Relaxed surfaces of Zn2SbScO6 (R3)

Miller indices refer to the conventional cell with roughly a = 5.3 Å, c = 14.1 Å. A slab's termination, or an adsorbate's site, needn't be the most stable one. Unless it was free, the lattice is the bulk crystal's, which may come from another functional.

A (0001) slab (18 O, 3 Sb, 3 Sc and 6 Zn atoms), relaxed in r2SCAN with the first 10 atoms held:
30
Lattice="5.2659 0 0 -2.6329 4.5604 0 0 0 27.972" pbc="T T F"
Zn 0 3.04 12.096
O 0.756 1.353 12.912
O -1.839 3.229 12.912
O 1.083 4.538 12.912
Sc 2.633 1.52 13.711
Sb 0 0 14.21
O 1.724 0.157 15.161
O 4.268 1.415 15.161
O 1.906 2.989 15.161
Zn 0 3.04 15.876
Zn 0 0 8.079
O 3.407 0.136 8.246
O 1.047 1.542 8.246
O 3.444 2.883 8.246
Sc 0 3.04 9.114
Sb 2.633 1.52 9.46
O -0.924 1.642 10.476
O 1.673 2.94 10.476
O -0.749 4.539 10.476
Zn 0 0 11.278
Zn 2.633 1.52 16.755
O 0.783 1.672 17.562
O -1.577 3.047 17.562
O 0.794 4.402 17.562
Sc 0 0 18.555
Sb 0 3.04 18.818
O -0.753 1.536 19.813
O 1.68 3.14 19.813
O -0.926 4.445 19.813
Zn 2.633 1.52 20.007

A (11-23) slab (30 O, 5 Sb, 5 Sc and 10 Zn atoms), relaxed in r2SCAN with the first 15 atoms held:
50
Lattice="5.5524 0 0 2.4971 8.7723 0 0 0 25.9263" pbc="T T F"
O 4.272 0.387 11.085
Zn 2.123 0.976 11.604
Zn 4.513 6.618 12.031
O 2.443 7.316 12.674
Sc 5.031 3.309 12.827
O 1.497 4.152 12.752
O 0.635 1.453 12.911
Sb 4.617 0.266 13.073
O 3.519 1.963 13.124
O 5.299 8.148 13.091
O 4.272 5.129 13.376
Zn 2.123 5.718 13.895
Zn 2.016 2.587 14.322
O 4.552 0.122 15.043
O 5.499 3.286 14.965
O 4.762 6.476 8.032
Zn 6.605 6.092 8.097
O 3.122 0.548 8.28
O 0.613 1.131 8.338
Sc 2.228 2.494 8.319
O 4.03 3.184 8.262
O 2.297 7.374 8.584
Sb 4.078 8.226 8.592
O 1.295 4.319 8.715
Zn 4.354 4.758 9.276
Zn 4.682 1.727 9.502
O 2.324 2.52 10.393
O 3.994 8.131 10.533
O 3.08 5.426 10.644
Sc 7.536 7.33 10.628
O 5.996 5.989 10.737
O 5.262 3.38 10.787
Sb 1.491 4.255 10.765
O 6.183 6.158 15.209
Sc 5.158 8.038 15.155
Sb 4.614 4.988 15.341
O 3.572 6.724 15.403
O 2.803 4.117 15.466
O 1.763 1.117 15.625
Zn 5.112 1.627 16.218
Zn 2.715 7.314 17.041
O 4.641 4.92 17.308
O 5.422 8.096 17.352
O 3.732 2.139 17.478
Sc 2.715 4.089 17.55
Sb 2.092 1.108 17.563
O 0.356 0.278 17.755
Zn 5.816 6.287 17.864
O 1.341 2.774 18.15
O 2.05 5.89 18.121

A (10-17) slab (36 O, 6 Sb, 6 Sc and 12 Zn atoms), relaxed in r2SCAN with the first 24 atoms held:
60
Lattice="5.2659 0 0 -2.6329 11.6109 0 0 0 26.6606" pbc="T T F"
Zn 2.633 2.488 11.434
O 3.389 4.361 11.361
Zn 0 0.748 11.619
O 1.724 10.537 11.603
O 1.083 5.621 11.911
O 1.906 0.51 12.295
O 3.427 6.821 12.435
Sc 2.633 8.707 12.387
Sb 0 10.299 12.538
O 4.268 1.952 12.924
O 0.756 8.54 13.186
Zn 0 6.668 13.258
O 1.724 3.105 13.428
Zn 2.633 4.928 13.444
O -1.55 9.8 13.736
O -0.727 4.689 14.12
Sc 2.633 1.275 14.212
O 0.794 11 14.26
Sb 0 2.868 14.363
O 1.635 6.131 14.749
O 0.756 1.108 15.011
Zn 2.633 10.847 15.083
O -0.909 7.284 15.253
Zn 0 9.107 15.269
O 4.186 0.887 7.557
O 1.647 2.057 7.999
Zn 2.573 3.633 8.464
Sc 2.672 0.181 8.617
O -0.801 3.618 8.669
O 0.562 9.853 8.842
Sb -0.064 1.791 8.883
O 1.727 5.178 9.268
O 0.751 0.025 9.52
Zn 2.277 10.047 9.663
O -0.9 6.482 9.822
Zn -0.018 8.248 9.79
O 3.664 1.294 10.156
Sc -0.001 4.584 10.344
O 1.927 7.967 10.45
O 0.757 2.612 10.614
Sb 2.648 6.136 10.707
O -1.022 9.369 11.174
O 3.747 2.34 15.591
Sc -0.021 5.477 15.987
O 1.869 8.895 16.046
O 0.724 3.534 16.194
Sb 2.626 7.033 16.264
O -1.006 10.415 16.542
Zn 2.614 3.441 16.726
O 3.393 5.231 16.811
Zn 0.202 1.614 16.957
O 4.353 0.047 17.284
O 1.026 6.572 17.376
O 2.019 1.635 17.75
O 3.449 7.882 17.909
Sc 2.671 9.781 17.964
Sb -0.081 11.373 17.984
Zn 0.055 8.003 18.119
O 0.794 9.665 18.673
O -1.505 10.957 19.168

A (01-12) slab (18 O, 3 Sb, 3 Sc and 6 Zn atoms), relaxed in r2SCAN with the first 10 atoms held:
30
Lattice="5.2659 0 0 0 5.5524 0 0 0 24.9151" pbc="T T F"
O 4.539 3.994 11.266
O 3.389 1.216 11.403
Zn 2.633 4.62 11.614
Sc 0 1.976 11.7
O 1.083 0.463 12.553
O 1.635 3.133 12.583
Sb 2.633 1.561 13.246
Zn 0 4.513 13.36
O 4.357 2.443 13.636
O 3.427 5.299 13.649
O 1.973 0.85 7.577
O 0.834 3.582 7.647
Sc 2.549 4.6 7.904
Zn 0.261 1.569 7.979
O 4.341 0.083 8.706
O 3.744 2.994 8.688
Zn 2.69 1.488 9.42
Sb 0.012 4.039 9.397
O 0.816 2.226 9.921
O 1.74 4.88 9.87
O 1.912 1.491 15.1
O 0.833 4.158 15.221
Zn 5.217 2.056 15.367
Sc 2.711 5.032 15.539
O 4.338 0.58 16.454
O 3.751 3.496 16.525
Sb 0.16 4.576 17.013
Zn 2.387 2.048 17.074
O 1.74 0.125 17.354
O 0.853 2.997 17.807

A (3-1-24) slab (42 O, 7 Sb, 7 Sc and 14 Zn atoms), relaxed in r2SCAN with the first 28 atoms held:
70
Lattice="5.5524 0 0 -0.5583 13.0063 0 0 0 26.5462" pbc="T T F"
O 2.574 2.394 11.445
O 0.658 4.506 11.371
Zn 4.062 3.77 11.644
Sc 3.915 10.223 11.574
Zn 3.955 0.614 11.775
O 5.458 1.964 11.793
Sb 3.5 7.184 11.868
O 1.327 12.723 12.085
O 0.381 9.889 12.352
O 4.182 11.961 12.62
O 3.155 8.878 12.916
O 5.071 6.765 12.99
Sc 1.418 1.588 13.119
Zn 1.007 8.141 13.189
Zn 0.899 4.985 13.32
O 2.402 6.335 13.338
Sb 0.445 11.555 13.413
O 4.382 4.087 13.63
O 3.436 1.254 13.897
O 1.685 3.326 14.165
O 0.658 0.242 14.461
O 2.016 11.136 14.535
Sc 3.915 5.959 14.664
Zn 3.504 12.513 14.734
Zn 3.396 9.356 14.865
O 4.899 10.706 14.883
Sb 3.5 2.92 14.958
O 1.327 8.459 15.175
O 3.97 12.523 7.448
O 4.049 9.5 7.702
O 2.789 6.438 8.34
Zn 4.15 7.747 8.457
Sc 4.598 1.206 8.641
Sb 3.798 11.082 8.647
O -0.137 6.321 8.686
Zn 4.006 4.964 8.889
O 2.027 3.903 9.037
O 0.921 1.082 9.326
O 4.799 3.138 9.315
Sc 1.47 5.891 9.664
O 3.684 0.009 9.887
O -0.27 11.002 9.917
O 2.455 10.516 9.998
Zn 1.164 12.47 10.125
Sb 1.028 2.881 10.292
Zn 0.868 9.228 10.397
O 4.451 8.423 10.607
O 3.458 5.495 10.911
O 1.732 7.607 11.009
O 0.343 5.631 15.535
O 4.195 7.732 15.642
O 3.068 4.602 15.967
Zn 1.016 3.881 16.056
Sc 0.822 10.279 16.238
Zn 0.789 0.773 16.326
O 5.021 2.58 16.264
O 2.275 2.116 16.478
O 3.847 12.96 16.623
Sb 0.45 7.29 16.653
O 0.996 12.171 17.235
O 2.799 10.157 17.395
O -0.02 9.059 17.491
O 2.102 6.964 17.608
Zn 3.586 8.262 17.643
Zn 3.322 5.363 17.931
Sb 2.787 12.026 17.904
Sc 3.692 2.158 17.996
O 4.781 6.606 18.015
O 3.305 3.728 18.804
O 3.476 0.397 19.179

A (10-14) slab (24 O, 4 Sb, 4 Sc and 8 Zn atoms), relaxed in r2SCAN with the first 18 atoms held:
40
Lattice="5.2659 0 0 0 7.6523 0 0 0 25.8662" pbc="T T F"
O 0.794 3.215 10.905
O 4.357 7.022 10.983
Sc 0 5.057 11.308
Zn 0 1.136 11.433
Zn 2.633 2.869 11.668
Sb 2.633 6.568 11.834
O 1.906 0.743 12.032
O 3.389 4.705 12.044
O 1.083 5.798 12.879
O 4.268 1.993 12.988
O 3.427 6.838 13.674
O 1.724 2.993 13.752
Sc 2.633 1.029 14.077
Zn 2.633 4.759 14.202
Zn 0 6.493 14.436
Sb 0 2.54 14.603
O 0.756 0.676 14.813
O 4.539 4.366 14.801
O 4.276 2.425 7.526
O 3.274 7.123 8.203
O 1.794 3.515 8.306
Sc 2.786 1.437 8.417
Zn 2.693 5.256 8.669
Sb 0.06 2.971 9.005
Zn 5.012 7.089 8.996
O 0.84 1.069 9.176
O 4.593 4.823 9.285
O 3.772 2.104 10.168
O 1.609 6.033 10.279
O 3.752 1.71 15.708
O 1.547 5.642 15.736
O 0.71 2.761 16.549
Zn 0.137 0.625 16.802
O 4.278 6.643 16.802
Sc 5.207 4.672 16.949
Zn 2.578 2.534 17.015
Sb 2.469 6.169 17.375
O 3.33 4.288 17.546
O 1.933 0.402 17.568
O 1.053 5.454 18.421

A (3-1-21) slab (36 O, 6 Sb, 6 Sc and 12 Zn atoms), relaxed in r2SCAN with the first 25 atoms held:
60
Lattice="5.5524 0 0 -1.9388 11.7468 0 0 0 25.7226" pbc="T T F"
O 0.939 1.086 10.871
O -0.254 7.468 10.964
Zn 1.458 3.29 11.11
O 0.635 10.336 11.167
O 1.216 5.271 11.43
Sc 4.473 1.672 11.482
O 2.443 7.664 11.873
Sb -0.936 11.206 11.991
O 2.96 2.746 12.346
Zn 2.123 9.616 12.357
O 3.994 5.395 12.582
O 4.74 0.031 12.674
Zn -1.039 7.599 12.82
O 0.077 2.899 12.878
O -1.281 9.58 13.141
Sc 1.976 5.981 13.193
O 1.885 0.226 13.584
Sb 4.058 3.768 13.701
Zn 1.565 2.178 14.067
O 0.463 7.055 14.057
O 1.497 9.704 14.292
O 2.243 4.34 14.385
Zn 3.955 0.161 14.531
O 3.133 7.208 14.588
O 3.713 2.142 14.851
O 3.767 3.892 7.292
O 0.294 1.914 7.807
Sc 2.148 4.723 8.234
Sb 4.287 2.623 8.604
O 0.086 10.807 8.585
Zn 1.43 0.841 8.912
O 0.597 5.839 8.887
O 1.532 8.587 9.241
O 2.381 3.092 9.331
O 3.151 6.015 9.457
Zn 1.893 10.7 9.499
O 3.855 0.957 9.608
Sc -0.417 9.223 9.625
O -0.544 3.396 10.247
Sb 1.567 6.914 10.245
Zn -0.858 5.418 10.542
O 3.541 10.2 10.595
Sc -0.437 10.281 14.777
O -0.677 4.464 15.366
Zn -0.759 6.388 15.499
Sb 1.578 8.067 15.532
O 3.516 11.167 15.727
O -0.281 8.68 16.093
O 0.583 11.71 16.086
O 0.839 2.248 16.153
Zn 1.86 4.707 16.315
O 1.087 6.459 16.541
Sc 4.275 2.811 16.7
Sb 0.837 0.538 17.004
O 2.311 9.077 17.154
O 2.951 3.82 17.506
Zn -1.39 9.362 17.475
Zn 1.622 10.925 17.507
O 4.651 0.895 17.831
O -0.49 10.903 18.277

A (10-11) slab (18 O, 3 Sb, 3 Sc and 6 Zn atoms), relaxed in r2SCAN with the first 10 atoms held:
30
Lattice="5.2659 0 0 -2.6329 4.8884 0 0 0 27.3113" pbc="T T F"
O 4.268 1.604 11.784
Sc 2.633 0.192 12.135
O -1.877 4.373 12.542
O 1.724 1.995 12.98
Sb 0 1.139 13.425
O 1.083 4.801 13.849
Zn 2.633 3.196 14.352
O -0.727 2.533 14.623
O 0.794 0.32 15.094
Zn 0 4.492 15.527
O 1.662 0.156 7.495
Sc 2.694 3.926 7.897
O 0.911 3.062 8.277
O 4.372 0.647 8.676
Sb 0.044 4.645 9.076
O -1.54 3.398 9.521
Zn 0.112 1.861 9.834
O 1.932 1.116 10.337
O 0.791 3.799 10.816
Zn 2.635 3.058 11.125
O 1.592 2.979 16.291
Sc -0.062 1.62 16.383
O 3.349 0.84 16.941
O -1.01 3.244 17.533
Sb 2.523 2.442 17.973
O 0.99 1.13 18.164
Zn -0.011 4.535 18.509
O 1.728 3.791 19.126
Zn -0.367 0.761 19.353
O 3.17 1.405 19.56
